Relaxed structures: Ia-3 Lu2O3(100) on I4/mmm Na4OI2(001)

1 cell of Lu2O3(100) on 5 of Na4OI2(001), with [010] along [2-10]; the film is strained by +0.5% and +0.5% in the plane and −0.5% along its normal. The learned potential PET-MAD placed the film on the substrate, for up to three pairs of terminations. DFT then relaxed up to 6 Å on each side of the interface, with the rest of the substrate held and the rest of the film rigid, and the same atoms of each slab alone.

The interface (30 I, 64 Lu, 60 Na and 111 O atoms), relaxed in r2SCAN+rVV10:
265
Lattice="4.6013 9.2026 0 -9.2026 4.6013 0 0 0 60.48" pbc="T T F"
I -2.303 2.3 7.705
I -6.904 6.901 7.705
I -2.303 6.901 7.705
I 2.298 6.901 7.705
I -2.303 11.502 7.705
Na -9.201 4.6 7.902
Na -4.6 4.6 7.902
Na 0.001 4.6 7.902
Na -4.6 9.201 7.902
Na 0.001 9.201 7.902
Na -0.006 2.302 10.132
O -9.199 4.604 10.137
Na -6.895 4.606 10.128
O -4.597 4.604 10.137
Na -2.294 4.606 10.128
O 0.004 4.604 10.137
Na -4.607 6.904 10.132
Na -0.006 6.904 10.132
Na -6.895 9.208 10.128
O -4.597 9.205 10.137
Na -2.294 9.208 10.128
O 0.004 9.205 10.137
Na 2.307 9.208 10.128
Na -4.607 11.505 10.132
Na -0.006 11.505 10.132
Na 0 0 12.383
Na -4.601 4.601 12.383
Na 0 4.601 12.383
Na -4.601 9.203 12.383
Na 0 9.203 12.383
I -2.301 2.301 12.53
I -6.902 6.902 12.53
I -2.301 6.902 12.53
I 2.301 6.902 12.53
I -2.301 11.503 12.53
I 0 0 15.6
I -4.601 4.601 15.6
I 0 4.601 15.6
I -4.601 9.203 15.6
I 0 9.203 15.6
Na -2.301 2.301 15.747
Na -6.902 6.902 15.747
Na -2.301 6.902 15.747
Na 2.301 6.902 15.747
Na -2.301 11.503 15.747
Na -4.601 2.301 18.003
O -2.301 2.301 18.003
Na 0 2.301 18.003
Na -6.902 4.601 18.003
Na -2.301 4.601 18.003
Na 2.301 4.601 18.003
O -6.902 6.902 18.003
Na -4.601 6.902 18.003
O -2.301 6.902 18.003
Na 0 6.902 18.003
O 2.301 6.902 18.003
Na -2.301 9.203 18.003
Na 2.301 9.203 18.003
Na -4.601 11.503 18.003
O -2.301 11.503 18.003
Na -2.301 2.301 20.259
Na -6.902 6.902 20.259
Na -2.301 6.902 20.259
Na 2.301 6.902 20.259
Na -2.301 11.503 20.259
I 0 0 20.406
I -4.601 4.601 20.406
I 0 4.601 20.406
I -4.601 9.203 20.406
I 0 9.203 20.406
I -2.301 2.301 23.476
I -6.902 6.902 23.476
I -2.301 6.902 23.476
I 2.301 6.902 23.476
I -2.301 11.503 23.476
Na 0 0 23.623
Na -4.601 4.601 23.623
Na 0 4.601 23.623
Na -4.601 9.203 23.623
Na 0 9.203 23.623
Na -4.534 2.302 25.904
Na -0.007 2.293 25.881
Na -6.875 4.626 25.902
O -4.607 4.591 25.874
Na -2.301 4.595 25.903
O 0.007 4.604 25.872
Na 2.274 4.571 25.904
Na -4.59 6.902 25.88
Na -0.071 6.894 25.898
O -4.638 9.236 25.875
Na -2.31 9.186 25.872
O 0 9.199 25.892
Na 2.311 9.216 25.866
Na -4.601 11.5 25.874
O -4.564 13.763 25.875
Na 0.026 0.119 28.104
Na -0.171 4.471 28.149
Na -4.628 9.066 28.103
I -2.285 2.11 28.162
Na -4.434 4.718 28.156
I -2.312 7.078 28.167
Na 0.004 9.194 28.168
I -6.9 6.89 28.424
I 2.535 6.932 28.811
I -2.538 11.448 28.795
O -3.976 4.145 30.171
O -0.643 5.008 30.169
Lu -5.347 3.224 31.348
Lu 0.732 5.919 31.349
Lu -2.307 4.57 31.37
Lu -4.609 11.473 31.637
O 2.696 5.896 32.232
O -2.71 12.447 32.23
O -1.736 2.685 32.39
O -2.877 6.453 32.393
O 0.408 7.667 32.378
O -0.421 10.675 32.372
O 3.917 8.366 32.846
O -3.93 9.974 32.842
O -4.189 4.011 32.916
O -0.423 5.125 32.916
Lu -3.398 2.15 33.619
Lu -1.216 6.985 33.623
Lu 2.066 7.732 33.7
Lu -2.078 10.605 33.696
Lu -0.362 3.264 33.829
Lu -8.123 4.407 33.835
Lu -4.251 5.871 33.83
Lu -5.693 9.329 33.833
O 1.597 4.013 34.702
O -6.21 5.121 34.703
O -1.886 8.758 34.748
O 1.873 9.58 34.749
O 0.371 1.503 35.026
O -4.985 7.632 35.026
O -1.977 3.11 35.134
O -2.636 6.024 35.135
O -6.018 10.937 35.084
O -3.197 12 35.084
O 0.476 7.188 35.19
O -0.488 11.15 35.187
Lu -6.908 6.868 35.88
Lu -0.006 9.169 35.944
Lu -1.48 1.26 36.278
Lu -6.035 3.558 36.272
Lu 1.422 5.576 36.273
Lu -3.133 7.874 36.278
Lu -2.307 4.567 36.67
Lu -4.607 11.468 36.655
O -4.202 3.767 37.382
O -0.412 5.366 37.382
O 4.099 8.867 37.383
O -4.11 9.468 37.382
O -6.503 5.419 37.508
O -7.312 8.317 37.508
O -1.399 8.614 37.506
O 1.387 9.722 37.506
O -1.559 2.807 37.843
O -3.053 6.327 37.843
O 2.744 6.414 37.843
O -2.756 11.922 37.842
Lu -3.456 2.267 38.831
Lu 0.143 3.722 38.831
Lu -8.058 4.566 38.83
Lu -4.755 5.412 38.831
Lu -1.155 6.868 38.831
Lu 2.443 8.324 38.829
Lu -5.757 9.168 38.83
Lu -2.454 10.013 38.829
O 0.446 1.813 39.818
O -5.056 7.321 39.82
O 0.742 7.408 39.819
O -0.752 10.928 39.818
O -3.7 4.014 40.156
O -0.913 5.12 40.155
O -4.204 10.02 40.153
O -5.01 12.918 40.154
O 1.797 4.266 40.279
O -6.412 4.867 40.279
O -1.9 8.37 40.28
O 1.891 9.968 40.279
Lu -6.908 6.868 41.037
Lu -0.005 9.168 41.041
Lu -0.85 0.965 41.376
Lu -5.453 3.266 41.38
Lu 0.84 5.868 41.38
Lu -3.762 8.169 41.377
Lu -2.306 4.567 41.72
Lu -4.607 11.469 41.716
O -1.809 2.566 42.478
O 2.7 6.068 42.478
O -2.803 6.567 42.479
O -2.712 12.268 42.478
O -8.301 6.313 42.602
O -5.515 7.421 42.602
O 0.399 7.72 42.604
O -0.41 10.618 42.604
O -4.158 4.114 42.939
O -0.455 5.02 42.938
O 3.849 8.627 42.939
O -3.86 9.709 42.939
Lu -3.457 2.266 43.926
Lu -0.153 3.111 43.925
Lu -8.057 4.567 43.927
Lu -4.459 6.023 43.925
Lu -1.156 6.867 43.926
Lu 2.147 7.712 43.927
Lu -5.757 9.169 43.927
Lu -2.158 10.624 43.927
O 1.549 4.026 44.914
O -6.16 5.108 44.915
O -1.855 8.715 44.914
O 1.846 9.621 44.916
O -1.903 3.118 45.248
O -2.71 6.016 45.25
O -6 10.916 45.252
O -3.213 12.022 45.251
O 0.4 1.468 45.376
O 0.49 7.167 45.375
O -5.011 7.667 45.375
O -0.504 11.168 45.375
Lu -6.908 6.869 46.113
Lu -0.007 9.168 46.153
Lu -1.43 1.256 46.507
Lu -6.067 3.561 46.501
Lu 1.452 5.574 46.502
Lu -3.182 7.88 46.506
Lu -4.608 11.469 46.817
Lu -2.307 4.569 46.889
O 4.129 8.848 47.586
O -4.139 9.488 47.587
O -6.576 5.415 47.657
O -7.241 8.322 47.658
O -1.425 8.616 47.74
O 1.413 9.72 47.74
O -4.222 3.788 47.775
O -0.391 5.349 47.775
O 2.705 6.464 48.029
O -2.717 11.874 48.03
O -1.59 2.829 48.075
O -3.023 6.309 48.076
Lu -3.48 2.147 49.013
Lu 0.344 3.563 48.985
Lu -4.962 5.574 48.983
Lu -1.135 6.989 49.015
Lu 2.55 8.288 49.098
Lu -2.564 10.051 49.099
Lu -7.975 4.436 49.208
Lu -5.846 9.3 49.207
O 0.372 1.689 49.883
O -4.992 7.445 49.886
O 0.678 7.655 49.927
O -0.691 10.689 49.926
O 1.697 4.153 50.448
O -6.317 4.986 50.444
O -4.205 10.024 50.429
O -5.015 12.913 50.43
O -1.894 8.163 50.723
O 1.885 10.183 50.722
Lu -0.007 9.173 51.099
Lu -0.681 0.883 51.491
Lu -3.936 8.25 51.488
Lu -6.911 6.872 51.595
O 0.674 1.646 52.723
O -5.293 7.494 52.725

The strained slab of Ia-3 Lu2O3(100) alone (64 Lu and 96 O atoms), relaxed in r2SCAN+rVV10:
160
Lattice="4.6013 9.2026 0 -9.2026 4.6013 0 0 0 35.84" pbc="T T F"
O -3.903 3.945 6.675
O -0.709 5.174 6.675
Lu -2.306 4.559 7.808
Lu -5.282 3.186 7.869
Lu 0.671 5.931 7.868
Lu -4.606 11.46 8.258
O 2.714 5.861 8.661
O -2.724 12.46 8.66
O -1.728 2.681 8.932
O -2.883 6.436 8.932
O 0.408 7.673 8.946
O -0.417 10.645 8.946
O -4.224 3.993 9.463
O -0.387 5.123 9.463
O 3.924 8.331 9.454
O -3.933 9.988 9.454
Lu -3.386 2.148 10.156
Lu -1.225 6.968 10.156
Lu 2.042 7.731 10.264
Lu -2.051 10.588 10.264
Lu -0.369 3.263 10.365
Lu -8.083 4.414 10.35
Lu -4.242 5.853 10.365
Lu -5.73 9.304 10.35
O 1.591 3.999 11.25
O -6.202 5.118 11.25
O -1.879 8.745 11.295
O 1.87 9.574 11.295
O 0.378 1.485 11.55
O -4.989 7.631 11.55
O -6.027 10.909 11.611
O -3.185 12.011 11.611
O -1.976 3.101 11.679
O -2.634 6.015 11.679
O 0.476 7.179 11.748
O -0.485 11.14 11.748
Lu -6.906 6.859 12.418
Lu -0.004 9.159 12.493
Lu -1.475 1.251 12.815
Lu -6.033 3.554 12.817
Lu 1.423 5.563 12.817
Lu -3.135 7.865 12.815
Lu -2.305 4.558 13.213
Lu -4.605 11.46 13.18
O -4.2 3.759 13.924
O -0.41 5.357 13.924
O 4.101 8.859 13.925
O -4.108 9.459 13.924
O -6.502 5.41 14.05
O -7.31 8.308 14.049
O -1.398 8.605 14.047
O 1.389 9.713 14.048
O -1.557 2.799 14.384
O -3.051 6.318 14.384
O 2.746 6.405 14.385
O -2.754 11.913 14.384
Lu -3.455 2.258 15.372
Lu 0.144 3.713 15.373
Lu -8.056 4.557 15.372
Lu -4.753 5.403 15.373
Lu -1.154 6.859 15.372
Lu 2.445 8.315 15.371
Lu -5.755 9.16 15.371
Lu -2.452 10.005 15.371
O 0.448 1.805 16.359
O -5.054 7.312 16.361
O 0.744 7.4 16.36
O -0.75 10.919 16.359
O -3.698 4.005 16.697
O -0.911 5.112 16.697
O -4.202 10.011 16.694
O -5.009 12.909 16.695
O 1.799 4.257 16.82
O -6.41 4.858 16.82
O -1.898 8.361 16.821
O 1.893 9.959 16.821
Lu -6.906 6.859 17.579
Lu -0.003 9.16 17.582
Lu -0.848 0.956 17.918
Lu -5.451 3.257 17.921
Lu 0.841 5.859 17.921
Lu -3.76 8.16 17.918
Lu -2.304 4.558 18.261
Lu -4.606 11.46 18.257
O -1.808 2.557 19.02
O 2.702 6.059 19.02
O -2.801 6.558 19.02
O -2.711 12.259 19.02
O -8.3 6.305 19.143
O -5.513 7.412 19.143
O 0.4 7.711 19.146
O -0.408 10.609 19.145
O -4.156 4.105 19.481
O -0.453 5.011 19.48
O 3.851 8.619 19.48
O -3.858 9.7 19.48
Lu -3.455 2.258 20.467
Lu -0.152 3.103 20.467
Lu -8.056 4.559 20.468
Lu -4.457 6.014 20.467
Lu -1.154 6.858 20.468
Lu 2.149 7.704 20.469
Lu -5.755 9.16 20.468
Lu -2.156 10.615 20.469
O 1.55 4.018 21.455
O -6.158 5.099 21.456
O -1.853 8.706 21.455
O 1.848 9.613 21.457
O -1.902 3.11 21.79
O -2.708 6.007 21.791
O -5.999 10.907 21.793
O -3.212 12.014 21.793
O 0.402 1.459 21.917
O 0.492 7.159 21.916
O -5.01 7.659 21.917
O -0.502 11.159 21.916
Lu -6.907 6.861 22.654
Lu -0.005 9.159 22.694
Lu -1.428 1.247 23.049
Lu -6.065 3.552 23.042
Lu 1.453 5.565 23.043
Lu -3.181 7.871 23.047
Lu -2.305 4.561 23.431
Lu -4.606 11.46 23.359
O 4.131 8.84 24.128
O -4.137 9.479 24.128
O -6.574 5.406 24.198
O -7.24 8.313 24.2
O -4.22 3.779 24.316
O -0.389 5.34 24.316
O -1.424 8.607 24.282
O 1.414 9.711 24.282
O -1.588 2.821 24.616
O -3.022 6.301 24.617
O 2.707 6.455 24.57
O -2.715 11.865 24.572
Lu 0.346 3.554 25.527
Lu -4.961 5.565 25.524
Lu -3.478 2.139 25.554
Lu -1.133 6.98 25.556
Lu 2.552 8.279 25.639
Lu -2.562 10.042 25.64
Lu -7.973 4.427 25.749
Lu -5.844 9.291 25.748
O 0.374 1.68 26.424
O -4.99 7.437 26.427
O 0.68 7.647 26.468
O -0.69 10.681 26.468
O 1.699 4.144 26.989
O -6.315 4.978 26.985
O -4.203 10.015 26.97
O -5.013 12.904 26.971
O -1.892 8.154 27.264
O 1.887 10.175 27.263
Lu -0.005 9.164 27.64
Lu -0.679 0.875 28.032
Lu -3.934 8.241 28.029
Lu -6.909 6.864 28.137
O 0.675 1.638 29.264
O -5.291 7.485 29.266

The interface (30 I, 64 Lu, 60 Na and 111 O atoms), relaxed in r2SCAN+rVV10:
265
Lattice="4.6013 9.2026 0 -9.2026 4.6013 0 0 0 57.6" pbc="T T F"
I -2.303 2.3 6.533
I -6.904 6.901 6.533
I -2.303 6.901 6.533
I 2.298 6.901 6.533
I -2.303 11.502 6.533
Na -9.201 4.6 6.73
Na -4.6 4.6 6.73
Na 0.001 4.6 6.73
Na -4.6 9.201 6.73
Na 0.001 9.201 6.73
Na -0.006 2.302 8.96
O -9.199 4.604 8.965
Na -6.895 4.606 8.956
O -4.597 4.604 8.965
Na -2.294 4.606 8.956
O 0.004 4.604 8.965
Na -4.607 6.904 8.96
Na -0.006 6.904 8.96
Na -6.895 9.208 8.956
O -4.597 9.205 8.965
Na -2.294 9.208 8.956
O 0.004 9.205 8.965
Na 2.307 9.208 8.956
Na -4.607 11.505 8.96
Na -0.006 11.505 8.96
Na 0 0 11.21
Na -4.601 4.601 11.21
Na 0 4.601 11.21
Na -4.601 9.203 11.21
Na 0 9.203 11.21
I -2.301 2.301 11.358
I -6.902 6.902 11.358
I -2.301 6.902 11.358
I 2.301 6.902 11.358
I -2.301 11.503 11.358
I 0 0 14.427
I -4.601 4.601 14.427
I 0 4.601 14.427
I -4.601 9.203 14.427
I 0 9.203 14.427
Na -2.301 2.301 14.575
Na -6.902 6.902 14.575
Na -2.301 6.902 14.575
Na 2.301 6.902 14.575
Na -2.301 11.503 14.575
Na -4.601 2.301 16.831
O -2.301 2.301 16.831
Na 0 2.301 16.831
Na -6.902 4.601 16.831
Na -2.301 4.601 16.831
Na 2.301 4.601 16.831
O -6.902 6.902 16.831
Na -4.601 6.902 16.831
O -2.301 6.902 16.831
Na 0 6.902 16.831
O 2.301 6.902 16.831
Na -2.301 9.203 16.831
Na 2.301 9.203 16.831
Na -4.601 11.503 16.831
O -2.301 11.503 16.831
Na -2.301 2.301 19.086
Na -6.902 6.902 19.086
Na -2.301 6.902 19.086
Na 2.301 6.902 19.086
Na -2.301 11.503 19.086
I 0 0 19.234
I -4.601 4.601 19.234
I 0 4.601 19.234
I -4.601 9.203 19.234
I 0 9.203 19.234
I -2.301 2.301 22.303
I -6.902 6.902 22.303
I -2.301 6.902 22.303
I 2.301 6.902 22.303
I -2.301 11.503 22.303
Na 0 0 22.451
Na -4.601 4.601 22.451
Na 0 4.601 22.451
Na -4.601 9.203 22.451
Na 0 9.203 22.451
Na -6.884 4.595 24.627
Na -2.324 9.06 24.601
O 0.059 9.175 24.613
Na -4.571 2.312 24.67
O -9.138 4.592 24.736
Na 2.26 4.626 24.71
Na 0.026 6.907 24.694
O -4.658 9.194 24.727
Na -4.612 11.485 24.695
Na -0.007 2.324 24.822
O -4.626 4.63 24.778
Na -2.334 4.653 24.84
O -0.04 4.655 24.78
Na -4.684 6.92 24.789
Na 2.38 9.204 24.76
I -2.291 11.039 26.741
Na 0.042 9.236 26.76
Na -8.659 4.449 27.014
Na -5.034 4.666 27.131
I -7.003 7.284 27.103
Na -4.704 9.248 27.132
I -2.347 2.303 27.197
Na 0.002 4.764 27.177
I -2.21 6.986 27.365
I 2.293 7.239 27.457
O -6.873 4.336 28.449
Lu 2.575 9.621 29.699
Lu -2.019 11.839 29.725
Lu -7.282 5.776 29.969
Lu -0.651 8.005 29.99
O -0.845 10.192 30.381
O -0.181 0.31 30.471
O -0.129 6.128 30.593
O -5.433 6.464 30.666
O -3.567 11.04 30.687
O -2.407 2.041 30.784
O -6.283 9.947 30.809
O 1.269 8.542 30.874
O 1.117 2.755 31.125
O -6.776 4.109 31.232
O -2.212 7.727 31.212
Lu -6.238 8.192 31.839
Lu 1.671 6.513 31.858
Lu -2.785 9.585 32.05
Lu -4.128 12.645 32.04
Lu -0.623 2.122 32.06
Lu -1.562 5.894 32.125
Lu 0.602 10.444 32.078
Lu -5.132 5.073 32.204
O -4.711 3.057 33.005
O -1.005 3.981 33.047
O 3.209 7.585 33.026
O -4.388 8.667 33.063
O -8.885 5.231 33.349
O -0.972 9.592 33.33
O -3.355 5.514 33.368
O -6.077 6.394 33.437
O -0.147 6.669 33.385
O -2.375 1.534 33.51
O 2.123 4.977 33.453
O -3.318 11.221 33.498
Lu -2.859 3.518 34.245
Lu -5.23 10.4 34.232
Lu 0.312 4.821 34.59
Lu -4.334 7.151 34.591
Lu 3.174 9.108 34.583
Lu -1.435 11.418 34.585
Lu -7.497 5.822 34.932
Lu -0.568 8.126 34.924
O 1.223 3.213 35.682
O -6.984 3.822 35.682
O -2.479 7.316 35.682
O 1.318 8.922 35.683
O -4.282 2.972 35.808
O -1.479 4.064 35.807
O 3.628 7.265 35.806
O -4.789 8.972 35.806
O -0.136 0.759 36.142
O -5.626 6.277 36.143
O 0.168 6.366 36.143
O -1.329 9.872 36.142
Lu -0.425 2.67 37.131
Lu -5.337 4.366 37.131
Lu -1.731 5.819 37.13
Lu 1.876 7.271 37.129
Lu -6.332 8.12 37.13
Lu -3.036 8.968 37.129
Lu 0.569 10.42 37.13
Lu -4.031 12.721 37.13
O -2.134 1.767 38.117
O -3.629 5.271 38.119
O 2.165 5.361 38.119
O -3.326 10.879 38.118
O 1.327 2.664 38.455
O -7.088 4.372 38.456
O -1.981 7.572 38.452
O 0.821 8.666 38.453
O -4.779 2.714 38.578
O -0.983 4.319 38.578
O 3.523 7.816 38.579
O -4.683 8.425 38.58
Lu -2.881 3.518 39.337
Lu -5.182 10.421 39.34
Lu 0.874 4.515 39.679
Lu -3.727 6.815 39.677
Lu 2.566 9.424 39.676
Lu -2.034 11.724 39.68
Lu -7.482 5.819 40.019
Lu -0.58 8.119 40.016
O -0.178 0.414 40.778
O -0.082 6.123 40.778
O -5.584 6.621 40.779
O -1.077 10.115 40.778
O -2.488 2.071 40.901
O -3.274 4.964 40.902
O 2.62 5.273 40.904
O -3.78 10.966 40.903
O 0.972 2.97 41.238
O -6.734 4.066 41.239
O -2.436 7.661 41.238
O 1.276 8.578 41.239
Lu -0.736 2.066 42.225
Lu -5.026 4.97 42.225
Lu -1.73 5.819 42.226
Lu 1.565 6.667 42.227
Lu -6.333 8.119 42.226
Lu -2.725 9.572 42.227
Lu 0.57 10.421 42.227
Lu -4.031 12.721 42.226
O -4.737 3.06 43.215
O -1.025 3.977 43.214
O 3.273 7.572 43.215
O -4.434 8.669 43.213
O 0.32 0.67 43.548
O -6.081 6.366 43.549
O -0.186 6.673 43.551
O -0.973 9.566 43.551
O -2.383 1.523 43.676
O 2.123 5.015 43.674
O -3.379 5.515 43.675
O -3.283 11.221 43.674
Lu -2.868 3.517 44.451
Lu -5.192 10.408 44.469
Lu 0.281 4.816 44.808
Lu -4.327 7.126 44.802
Lu 3.128 9.114 44.796
Lu -1.43 11.403 44.791
Lu -7.505 5.824 45.137
Lu -0.519 8.149 45.15
O 1.237 3.208 45.918
O -2.445 7.319 45.864
O 1.326 8.983 45.937
O -4.287 2.971 45.964
O -7.013 3.825 46.014
O -1.477 4.081 46.022
O 3.602 7.262 46.007
O -4.805 8.948 46.084
O -0.159 0.756 46.346
O -1.387 9.888 46.314
O -5.654 6.272 46.397
O 0.256 6.344 46.352
Lu -5.25 4.262 47.24
Lu -1.636 5.901 47.344
Lu -4.187 12.646 47.293
Lu -0.571 2.603 47.38
Lu -6.351 8.05 47.393
Lu -2.964 8.959 47.381
Lu 1.766 7.435 47.571
Lu 0.459 10.365 47.614
O -3.611 5.252 48.209
O -3.495 10.836 48.244
O -2.293 1.971 48.344
O 0.475 8.571 48.58
O 1.231 2.68 48.733
O 2.127 5.407 48.684
O -2.127 7.508 48.695
O -4.962 2.875 48.779
O -0.973 4.404 48.836
O 3.575 7.805 48.817
O -4.858 8.358 49.056
Lu -5.1 10.512 49.437
Lu -3.106 3.61 49.529
Lu 0.771 4.313 49.775
Lu -3.628 6.69 49.769
O -3.192 5.102 50.981

The strained slab of Ia-3 Lu2O3(100) alone (64 Lu and 96 O atoms), relaxed in r2SCAN+rVV10:
160
Lattice="4.6013 9.2026 0 -9.2026 4.6013 0 0 0 35.84" pbc="T T F"
O -7.171 4.226 6.715
Lu 2.65 9.591 7.947
Lu -2.119 11.844 7.912
Lu -7.298 5.719 8.152
Lu -0.644 8.052 8.247
O -0.839 10.208 8.568
O -0.203 0.305 8.835
O -0.125 6.182 8.847
O -2.384 2.025 8.937
O -5.462 6.452 8.885
O -3.595 11.03 8.994
O 1.3 8.55 9.063
O -6.297 9.958 9.085
O 1.106 2.731 9.327
O -6.773 4.088 9.449
O -2.214 7.746 9.438
Lu 1.671 6.519 10.115
Lu -6.26 8.175 10.051
Lu -0.608 2.112 10.291
Lu -2.805 9.586 10.31
Lu 0.591 10.485 10.277
Lu -4.107 12.639 10.328
Lu -5.145 5.08 10.417
Lu -1.565 5.903 10.355
O -4.708 3.066 11.236
O -1.014 3.986 11.276
O 3.208 7.589 11.283
O -4.404 8.659 11.304
O 0.315 0.642 11.616
O -3.362 5.519 11.598
O -0.164 6.672 11.632
O -0.948 9.602 11.552
O -2.387 1.538 11.713
O 2.106 4.973 11.702
O -6.084 6.388 11.673
O -3.318 11.203 11.783
Lu -2.862 3.525 12.473
Lu -5.247 10.392 12.475
Lu 0.3 4.823 12.828
Lu -4.343 7.147 12.825
Lu 3.165 9.118 12.821
Lu -1.428 11.421 12.826
Lu -7.498 5.827 13.176
Lu -0.571 8.13 13.161
O 1.218 3.216 13.924
O -6.989 3.826 13.924
O -2.484 7.32 13.924
O 1.313 8.925 13.925
O -4.287 2.976 14.05
O -1.484 4.068 14.049
O 3.623 7.268 14.048
O -4.794 8.976 14.047
O -0.141 0.763 14.384
O -5.631 6.281 14.385
O 0.163 6.37 14.385
O -1.334 9.876 14.384
Lu -0.43 2.673 15.373
Lu -5.342 4.37 15.373
Lu -1.736 5.822 15.372
Lu 1.871 7.274 15.371
Lu -6.337 8.123 15.372
Lu -3.041 8.972 15.371
Lu 0.564 10.423 15.372
Lu -4.036 12.725 15.372
O -2.139 1.77 16.359
O -3.634 5.274 16.361
O 2.16 5.364 16.361
O -3.331 10.882 16.36
O 1.322 2.668 16.697
O -7.093 4.376 16.697
O -1.986 7.576 16.694
O 0.816 8.669 16.695
O -4.784 2.718 16.82
O -0.988 4.323 16.82
O 3.518 7.819 16.821
O -4.688 8.429 16.822
Lu -2.886 3.522 17.579
Lu -5.187 10.424 17.582
Lu 0.869 4.518 17.921
Lu -3.732 6.818 17.918
Lu 2.561 9.427 17.918
Lu -2.039 11.727 17.922
Lu -7.487 5.822 18.261
Lu -0.585 8.123 18.258
O -0.183 0.418 19.02
O -0.087 6.126 19.02
O -5.589 6.624 19.021
O -1.082 10.118 19.02
O -2.493 2.074 19.143
O -3.279 4.968 19.144
O 2.615 5.276 19.146
O -3.785 10.97 19.145
O 0.967 2.974 19.48
O -6.739 4.069 19.481
O -2.441 7.665 19.48
O 1.271 8.581 19.481
Lu -0.741 2.07 20.467
Lu -5.031 4.974 20.467
Lu -1.735 5.823 20.468
Lu 1.56 6.67 20.469
Lu -6.338 8.122 20.468
Lu -2.73 9.575 20.469
Lu 0.565 10.424 20.468
Lu -4.036 12.724 20.468
O -4.742 3.064 21.456
O -1.03 3.98 21.456
O 3.268 7.575 21.457
O -4.439 8.672 21.455
O 0.315 0.674 21.79
O -6.086 6.369 21.791
O -0.191 6.676 21.793
O -0.978 9.57 21.793
O -2.388 1.527 21.918
O 2.118 5.018 21.916
O -3.384 5.518 21.917
O -3.288 11.225 21.916
Lu -2.873 3.52 22.693
Lu -5.197 10.412 22.711
Lu 0.276 4.819 23.049
Lu -4.332 7.129 23.044
Lu 3.123 9.117 23.038
Lu -1.435 11.406 23.033
Lu -7.511 5.827 23.379
Lu -0.524 8.153 23.392
O -2.45 7.323 24.106
O -4.292 2.974 24.206
O 1.232 3.211 24.159
O 3.597 7.266 24.249
O 1.321 8.986 24.178
O -7.018 3.828 24.256
O -1.482 4.084 24.264
O -4.81 8.952 24.326
O -0.164 0.76 24.588
O -5.659 6.275 24.639
O 0.251 6.348 24.594
O -1.392 9.892 24.556
Lu -5.255 4.266 25.481
Lu -4.192 12.649 25.535
Lu -0.576 2.606 25.622
Lu -1.641 5.904 25.586
Lu -6.356 8.054 25.635
Lu -2.969 8.963 25.623
Lu 1.761 7.438 25.813
Lu 0.454 10.369 25.856
O -3.616 5.256 26.451
O -3.5 10.839 26.486
O -2.298 1.974 26.586
O 0.47 8.574 26.822
O 2.122 5.41 26.926
O -2.132 7.512 26.937
O 1.226 2.683 26.975
O -4.967 2.879 27.021
O -0.978 4.407 27.078
O 3.57 7.808 27.059
O -4.863 8.362 27.297
Lu -5.105 10.516 27.679
Lu -3.111 3.613 27.771
Lu 0.766 4.316 28.017
Lu -3.633 6.693 28.011
O -3.197 5.106 29.223
